Relaxed structures: SnO on PbFI

In the stack, the two sheets are strained by up to about 3% to share a cell.

The stack (F8I8O10Pb8Sn10), relaxed in r2SCAN+rVV10:
44
Lattice="8.3754 0 0 0 8.3754 0 0 0 26.4923" pbc="T T F"
I 0 2.094 7.01
I 4.188 2.094 7.01
I 0 6.282 7.01
I 4.188 6.282 7.01
Pb 2.094 0 8.616
Pb 6.281 0.001 8.615
Pb 2.095 4.188 8.615
Pb 6.281 4.187 8.614
F 4.188 0 10.058
F 8.374 0 10.065
F 2.094 2.097 10.059
F 6.283 2.094 10.063
F 0 4.188 10.066
F 4.189 4.187 10.064
F 2.093 6.281 10.063
F 6.282 6.279 10.064
Pb 4.186 2.096 11.511
Pb 8.374 2.095 11.509
Pb 0 6.279 11.509
Pb 4.191 6.281 11.511
I 2.094 0.015 13.086
I 2.099 4.195 13.121
I 6.284 4.179 13.134
I 6.273 8.363 13.105
Sn 7.018 1.014 17.127
Sn 3.664 2.678 17.117
Sn 0.305 4.359 17.123
Sn 5.331 6.036 17.119
Sn 1.984 7.699 17.135
O 0.312 0.17 18.318
O 2.825 1.007 18.309
O 5.337 1.846 18.309
O 7.849 2.688 18.319
O 1.988 3.518 18.298
O 4.497 4.356 18.297
O 7.004 5.198 18.305
O 1.144 6.026 18.323
O 3.661 6.867 18.321
O 6.173 7.711 18.304
Sn 4.5 0.171 19.497
Sn 1.152 1.848 19.495
Sn 6.169 3.523 19.494
Sn 2.823 5.188 19.495
Sn 7.842 6.869 19.497
